Relaxed structures: Fm-3m SrCl2(110) on R-3m RbErS2(10-14)

3 cells of SrCl2(110) on 3 of RbErS2(10-14), with [1-1-2] along [20-2-1]; the film is strained by +4.4% and −0.5% in the plane and −1.6% along its normal. The learned potential PET-MAD placed the film on the substrate, for up to three pairs of terminations. DFT then relaxed up to 6 Å on each side of the interface, with the rest of the substrate held and the rest of the film rigid, and the same atoms of each slab alone.

The interface (48 Cl, 21 Er, 21 Rb, 42 S and 24 Sr atoms), relaxed in r2SCAN+rVV10:
156
Lattice="0 8.9001 0 -11.9978 0 0 0 0 51.84" pbc="T T F"
Rb -11.992 6.866 6.804
Rb -7.993 6.866 6.804
Rb -3.993 6.866 6.804
S -9.996 0.622 6.852
S -5.997 0.622 6.852
S -1.998 0.622 6.852
Er -7.999 2.354 7.296
Er -3.999 2.354 7.296
Er 0 2.354 7.296
S -9.997 4.267 7.283
S -5.998 4.267 7.283
S -1.999 4.267 7.283
S -7.998 2.446 9.941
S -3.999 2.446 9.941
S 0.001 2.446 9.941
Er -9.999 4.362 10.047
Er -6 4.362 10.047
Er -2 4.362 10.047
Rb -9.996 8.732 10.036
Rb -5.997 8.732 10.036
Rb -1.997 8.732 10.036
S -7.999 6.201 10.257
S -3.999 6.201 10.257
S 0 6.201 10.257
S -9.998 4.314 12.834
S -5.999 4.314 12.834
S -2 4.314 12.834
Rb -7.999 1.712 13.062
Rb -3.999 1.712 13.062
Rb 0 1.712 13.062
Er -7.999 6.162 13.062
Er -3.999 6.162 13.062
Er 0 6.162 13.062
S -9.998 8.009 13.291
S -5.999 8.009 13.291
S -2 8.009 13.291
S -7.999 6.111 15.794
S -3.999 6.111 15.794
S 0 6.111 15.794
Rb -9.998 3.509 16.023
Rb -5.999 3.509 16.023
Rb -2 3.509 16.023
Er -9.998 7.959 16.023
Er -5.999 7.959 16.023
Er -2 7.959 16.023
S -7.999 0.907 16.252
S -3.999 0.907 16.252
S 0 0.907 16.252
S -9.998 7.908 18.755
S -5.999 7.908 18.755
S -2 7.908 18.755
Er -7.999 0.856 18.984
Er -3.999 0.856 18.984
Er 0 0.856 18.984
Rb -7.999 5.306 18.984
Rb -3.999 5.306 18.984
Rb 0 5.306 18.984
S -9.998 2.704 19.213
S -5.999 2.704 19.213
S -2 2.704 19.213
S -8.006 0.823 21.716
S -3.988 0.82 21.753
S -0.004 0.819 21.759
Rb -10.017 7.131 21.837
Er -10.01 2.618 21.942
Er -5.98 2.651 21.937
Er -2.007 2.665 21.99
Rb -5.996 7.181 22
S -11.98 4.49 22.139
S -8.009 4.507 22.064
Rb -1.989 7.147 22.083
S -4.008 4.557 22.153
S -6.046 2.729 24.598
Er -8.011 4.613 24.648
S -2.006 2.748 24.694
S -9.947 2.651 24.84
Er -4.078 4.532 24.826
Er -11.899 4.558 24.796
S -9.972 6.335 24.83
Rb -8.015 0.11 24.952
Rb -0.078 0.004 25.189
S -6.056 6.426 25.235
S -1.976 6.168 25.345
Rb -3.885 0.26 25.383
Cl -4.731 4.243 27.626
Cl -11.151 4.573 27.737
Cl -7.043 1.523 27.894
Cl -0.95 1.553 27.943
Cl -9.142 7.775 27.976
Sr -10.024 1.817 28.114
Sr -1.999 4.865 28.118
Sr -6.181 7.502 28.095
Cl -3.296 7.557 28.245
Sr -5.958 3.096 30.285
Sr -9.998 6.238 30.35
Sr -2.015 0.278 30.381
Cl -2.958 3.207 30.414
Cl -9.005 3.309 30.355
Cl -6.958 6.009 30.363
Cl -0.93 6.268 30.429
Cl -10.974 0.264 30.468
Cl -5.083 0.287 30.453
Sr -9.988 1.737 32.808
Cl -6.981 1.72 32.809
Cl -0.998 1.758 32.809
Cl -10.98 4.687 32.809
Cl -4.997 4.724 32.809
Sr -1.989 4.703 32.808
Cl -8.997 7.691 32.809
Sr -5.988 7.67 32.808
Cl -2.982 7.653 32.809
Cl -10.98 0.237 35.232
Cl -4.997 0.274 35.231
Sr -1.989 0.253 35.231
Cl -8.997 3.241 35.231
Sr -5.988 3.22 35.231
Cl -2.982 3.203 35.232
Sr -9.988 6.187 35.231
Cl -6.981 6.17 35.232
Cl -0.998 6.207 35.231
Sr -9.988 1.737 37.654
Cl -6.981 1.72 37.655
Cl -0.998 1.758 37.654
Cl -10.98 4.687 37.655
Cl -4.997 4.724 37.654
Sr -1.989 4.703 37.654
Cl -8.997 7.691 37.654
Sr -5.988 7.67 37.654
Cl -2.982 7.653 37.655
Cl -10.98 0.237 40.077
Cl -4.997 0.274 40.077
Sr -1.989 0.253 40.077
Cl -8.997 3.241 40.077
Sr -5.988 3.22 40.077
Cl -2.982 3.203 40.077
Sr -9.988 6.187 40.077
Cl -6.981 6.17 40.077
Cl -0.998 6.207 40.077
Cl -7 1.692 42.455
Cl -0.983 1.788 42.453
Cl -10.999 4.659 42.455
Cl -4.983 4.754 42.453
Cl -3 7.625 42.455
Cl -8.982 7.721 42.453
Sr -9.989 1.738 42.621
Sr -1.991 4.705 42.621
Sr -5.99 7.671 42.621
Sr -1.994 0.257 44.658
Sr -5.993 3.223 44.658
Sr -9.993 6.19 44.658
Cl -11.019 0.169 44.976
Cl -4.963 0.345 44.98
Cl -3.02 3.136 44.976
Cl -8.962 3.312 44.98
Cl -7.019 6.103 44.976
Cl -0.964 6.278 44.98

The strained slab of Fm-3m SrCl2(110) alone (48 Cl and 24 Sr atoms), relaxed in r2SCAN+rVV10:
72
Lattice="0 8.9001 0 -11.9978 0 0 0 0 30.24" pbc="T T F"
Cl -7.02 1.674 6.586
Cl -0.965 1.848 6.584
Cl -11.019 4.64 6.586
Cl -4.964 4.815 6.584
Cl -3.021 7.607 6.586
Cl -8.963 7.782 6.584
Sr -9.993 1.762 6.903
Sr -1.994 4.728 6.903
Sr -5.993 7.695 6.903
Sr -1.99 0.275 8.941
Sr -5.989 3.242 8.941
Sr -9.988 6.208 8.941
Cl -10.997 0.229 9.107
Cl -4.981 0.325 9.109
Cl -2.998 3.196 9.107
Cl -8.98 3.292 9.109
Cl -6.998 6.162 9.107
Cl -0.982 6.259 9.109
Cl -6.981 1.739 11.486
Sr -9.988 1.756 11.485
Cl -0.998 1.777 11.485
Cl -10.981 4.706 11.486
Cl -4.998 4.743 11.485
Sr -1.989 4.723 11.485
Cl -8.997 7.71 11.485
Sr -5.989 7.689 11.485
Cl -2.982 7.673 11.486
Cl -10.981 0.256 13.908
Cl -4.998 0.293 13.908
Sr -1.989 0.273 13.907
Sr -5.989 3.239 13.907
Cl -2.982 3.223 13.908
Cl -8.997 3.26 13.908
Sr -9.988 6.206 13.907
Cl -6.981 6.189 13.908
Cl -0.998 6.227 13.908
Cl -6.981 1.739 16.331
Sr -9.988 1.756 16.33
Cl -0.998 1.777 16.331
Cl -10.981 4.706 16.331
Cl -4.998 4.743 16.331
Sr -1.989 4.723 16.33
Cl -8.997 7.71 16.331
Sr -5.989 7.689 16.33
Cl -2.982 7.673 16.331
Cl -10.981 0.256 18.754
Cl -4.998 0.293 18.754
Sr -1.989 0.273 18.753
Sr -5.989 3.239 18.753
Cl -2.982 3.223 18.754
Cl -8.997 3.26 18.754
Sr -9.988 6.206 18.753
Cl -6.981 6.189 18.754
Cl -0.998 6.227 18.754
Cl -7 1.711 21.132
Cl -0.984 1.807 21.13
Cl -10.999 4.678 21.132
Cl -4.983 4.773 21.13
Cl -3 7.645 21.132
Cl -8.982 7.74 21.13
Sr -9.99 1.757 21.297
Sr -1.991 4.724 21.297
Sr -5.99 7.691 21.297
Sr -1.994 0.276 23.335
Sr -5.994 3.242 23.335
Sr -9.993 6.209 23.335
Cl -11.019 0.189 23.653
Cl -4.963 0.364 23.656
Cl -3.02 3.155 23.653
Cl -8.963 3.331 23.656
Cl -7.02 6.122 23.653
Cl -0.964 6.297 23.656
